Relaxed crystal structures

Cs3AuBr (Ama2), relaxed in rev-vdW-DF2:
{"group": "Ama2", "cell": {"a": 5.096, "b": 26.334, "c": 8.657}, "sites": [["Cs", "4b", 0.25, 0.0877, 0], ["Cs", "4b", 0.25, 0.2493, 0.3301], ["Cs", "4b", 0.25, 0.4111, 0.0039], ["Au", "4b", 0.25, 0.3342, 0.6653], ["Br", "4b", 0.25, 0.1675, 0.6663]]}

CsAuBr3 (Pm-3m), relaxed in rev-vdW-DF2:
{"group": "Pm-3m", "cell": {"a": 5.395}, "sites": [["Cs", "1a", 0, 0, 0], ["Au", "1b", 0.5, 0.5, 0.5], ["Br", "3c", 0, 0.5, 0.5]]}

Cs2Au3 (Immm), relaxed in rev-vdW-DF2:
{"group": "Immm", "cell": {"a": 5.147, "b": 5.521, "c": 11.056}, "sites": [["Cs", "4j", 0.5, 0, 0.3037], ["Au", "2a", 0, 0, 0], ["Au", "4h", 0, 0.2497, 0.5]]}

CsAu3 (P-62m), relaxed in rev-vdW-DF2:
{"group": "P-62m", "cell": {"a": 4.822, "c": 6.329}, "sites": [["Cs", "1a", 0, 0, 0], ["Au", "3g", 0.3362, 0, 0.5]]}

Cs2Au3Br (P-3m1), relaxed in rev-vdW-DF2:
{"group": "P-3m1", "cell": {"a": 4.806, "c": 10.716}, "sites": [["Cs", "2d", "1/3", "2/3", 0.291], ["Au", "1a", 0, 0, 0], ["Au", "2d", "1/3", "2/3", -0.0216], ["Br", "1b", 0, 0, 0.5]]}

CsAu3 (R-3m), relaxed in rev-vdW-DF2:
{"group": "R-3m", "cell": {"a": 4.779, "c": 18.758}, "sites": [["Cs", "3a", 0, 0, 0], ["Au", "3b", 0, 0, 0.5], ["Au", "6c", 0, 0, 0.1789]]}

CsAu4 (Fmmm), relaxed in rev-vdW-DF2:
{"group": "Fmmm", "cell": {"a": 5.571, "b": 9.448, "c": 12.406}, "sites": [["Cs", "4a", 0, 0, 0], ["Au", "8i", 0, 0, 0.2684], ["Au", "8f", 0.25, 0.25, 0.25]]}

Cs3Au7 (P-1), relaxed in rev-vdW-DF2:
{"group": "P-1", "cell": {"a": 7.424, "b": 7.404, "c": 6.755, "alpha": 79.51, "beta": 111.9, "gamma": 119.69}, "sites": [["Cs", "1f", 0.5, 0, 0.5], ["Cs", "2i", 0.841, 0.6676, 0.4978], ["Au", "1a", 0, 0, 0], ["Au", "2i", 0.4222, 0.1436, -0.0203], ["Au", "2i", 0.8492, 0.2858, -0.021], ["Au", "2i", 0.7059, 0.5711, -0.0252]]}

Cs2Au6Br (P-3), relaxed in optB86b-vdW:
{"group": "P-3", "cell": {"a": 4.82, "c": 13.544}, "sites": [["Cs", "2d", "1/3", "2/3", 0.3356], ["Au", "6g", 0.3334, 0.0015, 0.0997], ["Br", "1b", 0, 0, 0.5]]}
